Relaxed crystal structures

BeAlB (F-43m), relaxed in HSE06:
{"group": "F-43m", "cell": {"a": 4.94}, "sites": [["B", "4a", 0, 0, 0], ["Al", "4c", 0.25, 0.25, 0.25], ["Be", "4d", 0.75, 0.75, 0.75]]}
